Relaxed surfaces of Cs2Re2Ba3Mo3O20 (I-4)

Miller indices refer to the conventional cell with roughly a = 5.7 Å, c = 34.4 Å. A slab's termination, or an adsorbate's site, needn't be the most stable one. Unless it was free, the lattice is the bulk crystal's, which may come from another functional.

A (001) slab (3 Ba, 2 Cs, 3 Mo, 20 O and 2 Re atoms), relaxed in r2SCAN:
30
Lattice="5.7261 0 0 0 5.7261 0 0 0 31.0697" pbc="T T F"
O 3.3 1.553 8.174
O 2.426 4.173 8.174
Cs 0 0 8.936
Re 2.863 2.863 9.198
O 1.492 2.371 10.145
O 4.234 3.355 10.145
O 4.112 0.718 11.442
O 1.614 5.008 11.442
Ba 0 2.863 12.436
Mo 2.863 0 12.455
O 2.121 1.316 13.409
O 3.605 4.41 13.409
O 5.007 1.29 14.55
O 0.719 4.436 14.55
Mo 0 0 15.535
Ba 2.863 2.863 15.535
O 1.29 0.719 16.52
O 4.436 5.007 16.52
O 4.41 2.121 17.661
O 1.316 3.605 17.661
Ba 2.863 0 18.634
Mo 0 2.863 18.615
O 0.718 1.614 19.628
O 5.008 4.112 19.628
O 3.355 1.492 20.924
O 2.371 4.234 20.924
Re 2.863 2.863 21.872
Cs 0 0 22.133
O 1.553 2.426 22.896
O 4.173 3.3 22.896

A (114) slab (9 Ba, 6 Cs, 9 Mo, 60 O and 6 Re atoms), relaxed in r2SCAN with the first 33 atoms held:
90
Lattice="8.0979 0 0 4.049 18.866 0 0 0 28.4913" pbc="T T F"
O 7.696 0.277 12.127
O 2.71 5.087 12.197
O 4.613 7.168 12.449
O 6.43 13.157 12.884
O 3.47 11.715 12.987
Re 4.049 5.688 13.123
O 5.388 4.59 13.242
O 8.5 18.626 13.214
Cs 8.098 5.997 13.27
O 6.675 16.413 13.292
Mo 2.024 1.918 13.573
Ba 6.073 1.923 13.575
O 8.725 2.986 13.686
O 9.52 16.068 14.018
O 6.854 8.998 14.072
Ba 4.049 17.128 14.077
Mo 8.098 17.128 14.077
O 8.677 11.127 14.225
O 3.422 2.68 14.33
O 1.631 0.427 14.476
Mo 6.073 13.472 14.581
Ba 10.122 13.467 14.579
O 4.618 14.507 14.637
O 3.485 6.1 14.696
Cs 4.049 9.393 14.884
Re 8.098 9.702 15.031
O 9.342 8.514 15.091
O 7.529 14.169 15.348
O 5.717 11.958 15.409
O 10.516 18.805 15.504
O 7.696 17.405 15.784
O 6.759 3.349 15.854
O 8.662 5.43 16.106
O 7.004 7.113 8.238
O 6.032 3.035 8.336
O 9.115 8.936 8.553
O 1.479 6.246 9.202
Re 8.38 7.52 9.19
Cs 4.298 7.678 9.441
O 10.509 14.641 9.395
O 0.525 1.445 9.613
O 10.804 18.154 9.668
Mo 5.844 3.585 9.945
O 4.44 4.685 9.976
Ba 1.753 3.68 10.095
O 2.835 10.707 10.423
O 5.566 17.73 10.368
Mo 4.127 18.825 10.436
O 7.348 4.373 10.535
Ba 8.239 18.733 10.524
O 4.739 12.787 10.586
O 7.867 7.891 10.802
O 8.597 16.167 10.896
O 5.416 2.161 10.977
Mo 10.088 15.127 10.978
Cs 8.1 11.153 11.109
Ba 5.978 15.201 11.052
Re 4.082 11.397 11.387
O 5.301 10.185 11.497
O 3.466 15.829 11.756
O 2.425 1.657 11.857
O 9.635 13.663 11.867
O 10.391 11.439 16.418
O 7.483 9.962 16.638
Re 8.11 3.939 16.782
O 4.687 16.938 16.788
O 1.389 2.874 16.861
O 10.811 14.745 16.911
Ba 1.991 0.302 17.094
Cs 4.145 4.25 17.098
Mo 6.038 0.208 17.221
O 4.596 1.252 17.333
O 3.389 7.667 17.506
Ba 8.33 15.363 17.622
O 5.662 14.4 17.694
Mo 4.193 15.451 17.665
O 7.464 0.951 17.94
O 9.686 17.558 18.023
Mo 10.093 11.717 18.147
Ba 6.029 11.868 18.106
O 8.641 12.802 18.334
O 7.569 4.318 18.36
Cs 8.522 7.57 18.617
O 3.496 12.341 18.83
Re 4.327 7.89 18.944
O 5.171 9.418 18.91
O 9.73 10.188 18.89
O 5.502 6.623 18.983
O 3.864 15.875 19.281
O 3.283 7.733 20.295

A (103) slab (9 Ba, 6 Cs, 9 Mo, 60 O and 6 Re atoms), relaxed in r2SCAN with the first 32 atoms held:
90
Lattice="5.7261 0 0 -2.863 19.0821 0 0 0 30.9863" pbc="T T F"
Cs 2.863 17.279 12.57
Ba 0 6.012 13.303
O 1.278 1.141 13.516
Ba 2.863 12.821 13.529
O 5.188 3.311 13.629
O 4.153 8.219 13.608
O 2.141 10.231 13.985
O 1.356 15.087 14.069
O 2.127 4.382 14.299
O -0.481 17.195 14.303
O 4.448 0.709 14.374
Re 0 1.86 14.416
O -0.751 11.26 14.484
Mo 2.863 8.772 14.694
O 1.573 7.57 14.896
O -1.356 14.603 15.029
Re 0 15.685 14.973
O 4.171 5.923 15.624
Mo 2.863 4.728 15.862
O 1.24 12.764 15.882
O 0.538 2.09 16.051
Mo 0 11.528 16.083
O 3.585 9.07 16.289
O 3.599 3.266 16.514
O 0.481 16.045 16.585
Cs 2.863 0.266 16.819
O 0.751 10.083 16.819
O 1.556 5.247 16.964
O -1.24 12.101 17.197
Ba 0 7.484 17.251
Cs 2.863 14.701 17.683
Ba 0 3.435 18.416
O 2.42 0.33 8.342
O -0.435 5.782 8.335
O 1.193 17.127 8.341
O 1.687 3.879 8.474
Ba -0.029 8.36 8.514
O 3.979 10.368 8.456
O 2.307 12.636 8.848
Ba 2.88 15.085 8.909
O 4.864 3.123 9.231
Re 0.249 4.432 9.21
O 2.201 7.025 9.23
Re 0.087 18.095 9.278
O -0.544 13.866 9.406
Mo 2.87 11.138 9.578
O -1.31 17.135 9.72
O 1.455 10.073 9.817
O 4.239 8.399 10.657
O 0.844 18.706 10.705
Mo 2.865 7.257 10.841
O 0.613 4.846 10.868
O 1.305 15.315 10.961
Mo 0.021 14.092 11.055
O 3.627 11.497 11.153
Cs 2.932 2.796 11.489
O 3.527 5.776 11.496
O 0.718 12.645 11.824
O 1.541 7.826 11.893
O -1.361 14.668 12
Ba 0.008 10.037 12.216
Ba 2.883 10.307 18.61
O 4.174 5.669 18.713
O -1.537 17.68 18.83
O 5.135 0.7 18.868
O 2.175 7.732 18.997
O 1.27 12.673 19.331
O 1.532 17.12 19.36
O 1.979 2.002 19.584
O -0.797 8.824 19.597
Re 2.775 18.295 19.607
Mo 2.855 6.265 19.747
O 1.547 5.061 19.919
O -0.655 14.61 19.989
O -1.307 11.926 20.408
Re -0.009 13.073 20.429
O 4.349 3.258 20.763
O 1.432 10.155 20.868
Mo 2.855 2.296 21.093
Mo 0.119 8.979 21.128
O 3.573 6.494 21.328
O -2.651 18.387 21.306
O 0.791 7.44 21.668
O 3.302 0.749 21.759
Cs -0.021 17.061 21.893
Ba 0.026 5.032 22.039
O 0.601 13.239 22.044
O 1.867 3.168 22.279
O -0.84 9.616 22.443
Cs 2.748 11.265 23.08

A (116) slab (12 Ba, 8 Cs, 12 Mo, 80 O and 8 Re atoms), relaxed in r2SCAN with the first 52 atoms held:
120
Lattice="8.0979 0 0 0 20.926 0 0 0 30.1187" pbc="T T F"
O 6.759 13.872 12.697
O 0.402 8.45 12.768
O 1.244 19.092 12.848
Cs 4.049 19.993 12.799
Re 0 20.272 12.997
O 1.422 5.791 13.112
Ba 2.024 3.132 13.21
Mo 6.073 3.136 13.213
O 0.564 15.877 13.309
O 4.618 4.146 13.449
Mo 0 6.824 13.356
Ba 4.049 6.824 13.356
Ba 2.024 10.516 13.501
Mo 6.073 10.512 13.498
O 1.339 13.201 13.639
Re 0 14.303 13.714
O 5.717 1.501 13.763
O 4.676 11.544 13.796
Cs 4.049 14.581 13.913
O 7.529 3.689 14.09
O 5.68 8.886 14.127
O 7.471 11.13 14.376
O 7.519 20.261 14.634
O 2.381 0.773 14.784
O 7.696 6.799 15.084
O 2.418 8.226 15.053
O 2.805 17.396 15.227
O 7.534 14.433 15.335
O 4.628 19.465 15.75
O 2.627 3.907 15.755
O 2.71 11.522 15.994
O 4.451 6.1 16.065
O 5.293 16.742 16.145
Cs 0 17.643 16.096
Re 4.049 17.921 16.294
O 5.471 3.44 16.409
Mo 2.024 0.786 16.51
Ba 6.073 0.782 16.507
O 4.613 13.527 16.606
O 0.569 1.796 16.746
Ba 0 4.474 16.653
Mo 4.049 4.474 16.653
Mo 2.024 8.162 16.795
Ba 6.073 8.166 16.798
O 5.388 10.85 16.936
Re 4.049 11.952 17.011
O 0.627 9.193 17.093
O 1.668 20.076 17.06
Cs 0 12.231 17.21
O 3.48 1.339 17.387
O 1.631 6.536 17.424
O 3.422 8.78 17.673
O 2.371 5.178 8.335
O 2.013 12.536 8.544
O 2.787 1.256 8.612
O 4.84 3.163 9.052
O 3.027 16.637 9.143
O 2.686 8.581 9.279
Cs 8.054 1.575 9.425
O 5.277 0.438 9.544
Re 4.107 1.693 9.624
O 4.539 10.727 9.56
O 5.279 18.218 9.713
O 5.559 8.064 9.809
O 5.556 15.451 9.862
Mo 1.964 5.412 9.978
Ba 5.966 5.443 10.049
O 0.478 6.455 10.068
Ba 0.113 9.027 10.144
Mo 4.124 9.114 10.119
Re 4.444 16.776 10.114
Mo 1.823 12.771 10.229
Ba 5.815 12.824 10.386
Cs 0.307 16.854 10.411
O 0.415 13.84 10.463
O 1.489 3.831 10.617
O 3.456 5.954 10.851
O 1.404 11.179 10.983
O 3.318 13.45 10.958
O 3.552 1.797 11.27
O 6.451 3.145 11.49
O 6.486 10.558 11.761
O 3.985 16.875 11.783
O 3.719 9.115 11.862
O 6.859 19.743 11.928
O 0.578 0.885 12.435
O 6.671 6.255 12.464
O 3.438 17.896 17.922
O 6.344 19.403 17.963
O 6.415 5.912 18.277
O 3.621 4.45 18.376
O 7.661 15.434 18.367
O 3.514 12.041 18.644
O 6.749 1.627 19.013
O 0.598 3.832 19.286
O 6.716 8.998 19.323
Cs 4.653 15.228 19.398
O 1.601 1.186 19.736
Mo 6.054 19.397 19.718
Ba 1.989 19.548 19.703
Ba 4.259 2.136 19.818
O 1.705 14.303 19.765
Mo 0.119 2.208 19.888
Re 0.431 15.46 19.869
Mo 6.003 5.847 20.024
Ba 1.943 5.984 19.978
O 0.259 11.116 20.091
O 1.141 17.03 20.135
O 4.594 20.421 20.087
O 5.703 17.765 20.201
O 4.543 6.818 20.359
O 5.658 4.204 20.54
O 1.3 8.552 20.462
Re 7.923 9.498 20.473
O 7.552 19.908 20.492
Cs 4.045 9.752 20.653
O 7.419 6.456 20.873
O 7.44 15.019 21.119
O 7.879 2.337 21.551
O 7.189 9.53 22.019

A (110) slab (9 Ba, 6 Cs, 9 Mo, 60 O and 6 Re atoms), relaxed in r2SCAN with the first 37 atoms held:
90
Lattice="8.0979 0 0 -4.049 17.0397 0 0 0 29.3801" pbc="T T F"
O 4.451 0.983 12.239
O 4.628 11.683 12.322
O 0.564 7.345 12.418
O 1.668 12.941 13.034
O 1.631 2.127 13.092
O 6.759 5.357 13.083
O 2.805 9.695 13.097
O -1.422 16.057 13.259
Ba 0 0 13.661
Mo 4.049 0 13.661
Re 0 6.298 13.661
Cs 4.049 6.64 13.661
Cs 0 10.4 13.661
Re 4.049 10.742 13.661
O 1.422 16.057 14.063
O 6.467 2.127 14.231
O 1.339 5.357 14.24
O 5.293 9.695 14.225
O -1.668 12.941 14.288
O -0.564 7.345 14.905
O 3.47 11.683 15.001
O 3.647 0.983 15.084
O 4.676 4.099 15.329
O -3.48 14.913 15.292
Ba 2.024 3.091 15.686
Mo 6.073 3.086 15.686
Ba 2.024 13.949 15.686
Mo -2.024 13.954 15.686
O -0.627 4.099 16.042
O -0.569 14.913 16.08
O 0.402 0.983 16.288
O 0.579 11.683 16.371
O 4.613 7.345 16.467
O 5.68 2.127 17.141
O 2.71 5.357 17.132
O -1.244 9.695 17.146
O -2.381 12.941 17.083
O 0.617 11.626 8.142
O 5.595 7.325 8.241
O 0.234 1.023 8.408
O 3.37 5.614 8.401
O -1.926 10.472 8.43
Re -0.449 10.846 9.232
Cs 0.541 6.343 9.342
Re 4.665 6.326 9.283
O 2.459 16.182 9.361
Cs 3.378 10.329 9.464
Mo 3.967 17.029 9.732
O 0.325 9.395 9.79
Ba -0.13 16.886 9.779
O 5.739 5.116 9.937
O -2.654 15.98 10.006
O 2.558 2.005 10.293
O 2.481 12.913 10.351
O 3.994 7.322 10.536
O -0.799 11.873 10.601
O 7.644 1.015 11.172
O 0.712 4.07 11.209
O 0.468 14.839 11.232
Mo 2.101 3.05 11.635
Mo 2.004 13.963 11.639
Ba 6.148 3.118 11.737
Ba -2.112 13.976 11.732
O 3.504 4.062 12.008
O 3.434 14.962 12.068
O 2.643 16.031 17.281
Ba 0.033 17.006 17.618
Re 4.085 6.27 17.705
Re -0.027 10.774 17.726
Mo -4.04 17.024 17.694
Cs 4.045 10.412 17.841
Cs 0.128 6.733 17.888
O 2.558 2.097 18.101
O -2.576 16.069 18.103
O 5.489 5.36 18.199
O 2.192 12.857 18.223
O 1.211 9.737 18.337
O 7.643 0.998 19.042
O 3.546 7.275 18.985
O -0.717 11.717 19.008
O 0.508 14.995 19.358
Ba 6.396 3.208 19.504
O 0.8 4.003 19.531
Ba -2.042 14.058 19.576
Mo 2.28 2.972 19.656
Mo 1.927 13.875 19.664
O 3.781 3.868 19.969
O 3.504 14.61 20.048
O 2.103 1.799 20.895
O 1.471 12.852 20.961

A (118) slab (12 Ba, 8 Cs, 12 Mo, 80 O and 8 Re atoms), relaxed in r2SCAN with the first 60 atoms held:
120
Lattice="8.0979 0 0 4.049 23.5086 0 0 0 30.7452" pbc="T T F"
O 6.467 7.921 12.602
O 6.675 3.547 12.69
Ba 2.024 0.347 12.997
Mo 6.073 0.351 13
O 1.422 2.993 13.273
O 8.5 5.675 13.305
O 9.766 22.163 13.316
O 4.618 1.318 13.376
Ba 4.049 3.982 13.659
Mo 8.098 3.982 13.659
O 3.485 14.028 13.751
O 7.529 0.775 13.947
O 3.47 19.896 13.874
O 6.759 11.053 13.995
O 6.854 16.977 14.06
O 6.43 21.299 14.224
Ba 2.024 7.618 14.321
Mo 6.073 7.614 14.317
O 5.68 5.916 14.711
O 4.676 8.594 14.757
O 9.437 10.256 14.834
O 8.662 12.952 14.883
O 9.342 16.2 14.877
O 8.677 18.952 14.867
Cs 4.049 17.1 14.954
Re 8.098 11.337 15.063
Re 8.098 17.347 15.19
O 7.471 8.102 15.273
Cs 4.049 11.584 15.298
O 7.696 3.715 15.367
O 2.418 5.132 15.536
O 2.627 0.757 15.625
Mo 6.073 21.07 15.935
Ba 10.122 21.067 15.932
O 5.471 0.204 16.208
O 4.451 2.885 16.24
O 5.717 19.373 16.25
O 4.618 22.037 16.311
Mo 4.049 1.193 16.594
Ba 8.098 1.193 16.594
O 7.534 11.239 16.686
O 7.519 17.107 16.809
O 2.71 8.264 16.93
O 7.529 21.494 16.881
O 2.805 14.188 16.994
O 10.479 18.51 17.159
Mo 2.024 4.824 17.252
Ba 6.073 4.828 17.256
O 1.631 3.127 17.646
O 8.725 5.804 17.691
O 5.388 7.467 17.769
O 4.613 10.163 17.817
O 5.293 13.411 17.812
O 4.628 16.163 17.802
Cs 8.098 14.31 17.889
Re 4.049 8.547 17.998
Re 4.049 14.558 18.124
O 3.422 5.313 18.208
Cs 8.098 8.795 18.233
O 3.647 0.926 18.302
O 6.824 22.724 8.12
O 2.379 2.999 8.464
O 4.96 0.892 8.805
O 9.23 21.602 8.967
Cs 3.988 22.751 9.069
Re 8.158 22.932 9.182
O 1.96 10.279 9.675
O 2.677 6.29 9.868
Mo 1.945 3.035 10.118
Ba 5.965 3.065 10.184
O 8.571 4.083 10.326
O 5.546 5.694 10.323
O 4.534 8.375 10.443
O 1.428 1.397 10.543
Ba 8.195 6.617 10.788
Mo 4.116 6.701 10.772
O 7.592 22.878 10.826
O 2.794 14.084 11.014
O 3.441 3.43 11.061
O 10.967 19.728 11.117
O 6.444 0.594 11.295
Mo 9.845 10.317 11.374
Ba 5.743 10.359 11.589
O 8.415 11.33 11.715
O 5.373 13.059 11.816
O 9.459 8.639 11.928
O 4.652 21.726 11.916
O 4.775 15.781 12.031
O 5.376 19.001 12.025
Cs 8.139 20.036 11.963
Re 4.093 14.209 12.138
O 3.231 10.911 12.194
Cs 8.164 14.346 12.24
Re 4.092 20.114 12.262
O 3.707 6.458 12.498
O 6.425 2.387 18.4
O 10.784 21.536 18.546
Ba 5.867 18.445 18.743
Mo 10.03 18.222 18.847
O 9.588 16.546 19.022
O 0.614 0.175 19.096
O 5.606 20.97 19.169
O 8.575 19.232 19.282
Ba 8.288 21.888 19.404
Mo 4.156 22.003 19.479
O 3.472 8.388 19.611
O 3.517 14.361 19.738
O 3.393 18.552 19.785
O 6.752 5.327 19.878
Mo 6.009 2.051 20.116
Ba 1.954 2.213 20.094
O 5.664 0.347 20.375
O 4.556 2.971 20.595
O 1.316 4.686 20.947
O 8.432 7.301 20.925
O 7.426 2.523 21.045
Re 7.962 5.655 21.083
O 3.841 21.906 21.149
Cs 4.069 5.874 21.264
O 7.226 5.487 22.619

A (112) slab (9 Ba, 6 Cs, 9 Mo, 60 O and 6 Re atoms), relaxed in r2SCAN with the first 41 atoms held:
90
Lattice="8.0979 0 0 0 17.5142 0 0 0 30.0917" pbc="T T F"
O 2.418 1.937 12.687
O 4.618 15.068 12.736
Ba 2.024 14.039 12.896
Mo 6.073 14.044 12.898
O 0.579 11.676 13.039
Re 4.049 6.127 13.097
Cs 0 6.46 13.176
O 7.696 0.627 13.252
O 6.854 9.563 13.334
O 5.388 5.078 13.443
O 7.529 14.886 13.502
Cs 4.049 10.118 14.046
O 5.717 12.736 14.023
Re 0 10.451 14.125
O 0.627 3.602 14.212
Mo 2.024 2.534 14.324
Ba 6.073 2.539 14.325
O 4.451 0.349 14.424
O 1.244 9.302 14.431
O 3.485 6.858 14.549
O 3.422 3.437 14.905
O 2.627 15.715 14.962
O 2.381 12.446 15.243
O 1.631 1.265 15.518
O 7.519 11.057 15.645
Ba 0 16.578 15.581
Mo 4.049 16.578 15.581
O 5.471 15.529 15.744
O 0.564 6.497 16.069
O 6.759 4.409 16.256
O 6.467 1.001 16.626
O 0.569 14.132 16.675
Mo 2.024 13.108 16.837
Ba 6.073 13.103 16.836
Re 0 5.191 17.036
O 4.628 10.74 16.979
Cs 4.049 5.524 17.115
O 3.647 17.206 17.192
O 2.805 8.627 17.273
O 1.339 4.142 17.382
O 3.48 13.95 17.442
O 0.694 8.265 7.843
O 6.842 6.279 8.093
O 4.824 12.01 8.717
Re 0.076 7.041 8.872
O 5.979 2.594 8.975
Cs 4.147 7.276 9.051
O 1.372 5.918 9.23
O 2.662 10.282 9.206
Re 3.813 11.347 9.933
Cs 7.713 11.039 9.96
O 4.39 4.529 10.279
O 7.614 7.822 10.316
Mo 5.806 3.454 10.444
O 0.501 1.277 10.554
Ba 1.713 3.56 10.58
O 2.94 12.57 10.826
O 7.312 4.344 10.855
O 4.799 10.397 10.988
O 6.753 16.68 11.039
O 6.444 13.301 11.374
O 5.405 2.26 11.741
Mo 0.076 17.49 11.658
O 1.528 16.421 11.789
Ba 4.184 17.447 11.758
O 4.581 7.406 12.077
O 2.673 5.334 12.392
O 1.639 11.822 17.985
Ba 1.993 1.686 18.114
O 4.589 2.668 18.131
Cs 0.009 9.157 18.146
Re 4.035 9.529 18.08
Mo 6.033 1.627 18.247
O 0.65 16.949 18.276
O 5.276 8.382 18.415
O 7.53 5.914 18.483
O 7.456 2.497 18.804
O 6.8 14.812 18.861
O 6.306 11.474 19.036
O 5.638 0.314 19.354
Ba 4.316 15.605 19.407
Mo 0.173 15.676 19.444
O 3.364 10.153 19.554
O 1.655 14.668 19.704
Ba 2.091 12.329 20.606
Mo 6.07 12.116 20.681
O 4.662 13.292 20.652
O 7.925 16.424 20.933
O 7.655 12.722 21.223
O 5.605 10.817 21.698

A (112) slab (15 Ba, 10 Cs, 15 Mo, 100 O and 10 Re atoms), relaxed in r2SCAN with the first 41 atoms held:
150
Lattice="8.0979 0 0 0 17.5142 0 0 0 37.9702" pbc="T T F"
O 6.467 1.001 16.626
O 0.569 14.132 16.675
Mo 2.024 13.108 16.837
Ba 6.073 13.103 16.836
Re 0 5.191 17.036
O 4.628 10.74 16.979
Cs 4.049 5.524 17.115
O 3.647 17.206 17.192
O 2.805 8.627 17.273
O 1.339 4.142 17.382
O 3.48 13.95 17.442
Cs 0 9.182 17.985
O 1.668 11.8 17.962
Re 4.049 9.515 18.064
O 4.676 2.666 18.151
Ba 2.024 1.603 18.265
Mo 6.073 1.598 18.264
O 5.293 8.366 18.37
O 0.402 16.927 18.363
O 7.534 5.922 18.489
O 7.471 2.501 18.845
O 6.675 14.779 18.902
O 6.43 11.51 19.182
O 5.68 0.328 19.458
Mo 0 15.642 19.52
Ba 4.049 15.642 19.52
O 3.47 10.121 19.584
O 1.422 14.593 19.684
O 4.613 5.561 20.008
O 2.71 3.473 20.195
O 2.418 0.065 20.565
O 4.618 13.196 20.615
Ba 2.024 12.167 20.775
Mo 6.073 12.172 20.776
O 0.579 9.804 20.918
Re 4.049 4.255 20.976
Cs 0 4.588 21.055
O 7.696 16.27 21.131
O 6.854 7.69 21.212
O 5.388 3.206 21.321
O 7.529 13.014 21.381
O 7.225 6.599 7.774
O 1.385 8.269 7.945
Re 0.403 7.141 8.792
Cs 4.37 7.082 8.826
O 2.166 11.422 8.795
O 4.723 12.588 8.848
O 5.573 2.85 9.039
O 1.438 5.83 9.296
Re 3.61 11.612 9.713
Cs 7.445 11.092 9.773
O 4.351 10.066 9.983
O 7.81 7.946 10.166
O 0.481 1.301 10.641
Mo 5.619 3.546 10.602
O 4.182 4.62 10.724
O 7.141 4.451 10.849
Ba 1.544 3.639 10.934
O 6.766 16.677 11.13
O 3.208 12.331 11.254
O 6.498 13.203 11.48
Mo 0.1 17.486 11.726
O 5.455 2.213 11.799
O 4.604 7.294 11.804
O 1.543 16.405 11.793
Ba 4.192 17.404 11.755
O 2.453 5.562 12.637
O 4.613 15.018 12.727
O 2.52 1.818 12.768
Re 4.06 6.145 12.97
Cs 7.834 6.671 13.034
O 0.634 11.648 12.957
Mo 6.082 13.996 12.96
Ba 2.011 14.053 13.008
O 6.774 9.655 13.243
O 5.293 4.959 13.3
O 7.792 0.595 13.354
O 7.542 14.843 13.572
Cs 3.94 10.235 13.734
O 0.666 3.547 14.004
Re 8.08 10.459 14.037
O 5.661 12.736 14.126
O 1.168 9.241 14.31
O 4.474 0.303 14.429
Mo 2.031 2.472 14.352
Ba 6.087 2.52 14.372
O 3.933 7.065 14.421
O 3.392 3.386 14.982
O 2.626 15.696 14.995
O 2.381 12.449 15.239
O 1.568 1.272 15.593
O 7.576 11.08 15.575
Mo 4.057 16.551 15.602
Ba 8.083 16.571 15.615
O 5.476 15.506 15.777
O 0.551 6.475 16.031
O 6.77 4.389 16.258
Cs 4.07 8.221 21.903
O 5.726 10.859 21.903
O 0.591 1.768 21.996
Re 0.031 8.547 21.987
Mo 1.989 0.716 22.167
Ba 6.061 0.701 22.185
O 1.281 7.385 22.203
O 4.442 16.009 22.253
O 3.496 4.963 22.444
O 3.363 1.625 22.786
O 2.634 13.859 22.802
O 2.365 10.533 23.095
Mo 4.044 14.736 23.422
Ba 8.075 14.748 23.436
O 1.566 16.981 23.381
O 7.595 9.102 23.545
O 5.459 13.687 23.651
O 6.729 2.469 24.236
O 0.234 4.75 24.193
O 6.407 16.705 24.39
O 0.656 12.328 24.479
Ba 6.145 11.174 24.645
Mo 2.056 11.251 24.67
O 4.456 8.908 24.798
O 3.599 15.383 25.014
Re 7.957 3.337 25.108
Cs 4.084 3.751 25.22
O 1.352 2.461 25.346
O 2.82 6.721 25.264
O 3.553 12.032 25.262
O 1.585 10.021 25.853
Ba 1.99 17.419 25.922
O 4.584 0.83 25.997
Re 4.023 7.719 25.989
Mo 6.039 17.318 26.036
O 0.623 15.163 26.115
Cs 0.045 7.316 26.159
O 5.323 6.632 26.311
O 7.471 0.689 26.563
O 7.316 3.91 26.59
O 6.845 12.948 26.632
O 6.148 9.558 26.867
O 5.699 15.984 27.128
Ba 4.356 13.757 27.161
Mo 0.178 13.85 27.252
O 3.336 8.352 27.454
O 1.685 12.878 27.51
Ba 2.088 10.54 28.447
Mo 6.014 10.251 28.511
O 4.665 11.482 28.498
O 7.88 14.544 28.755
O 7.635 10.819 28.979
O 5.537 9.002 29.581
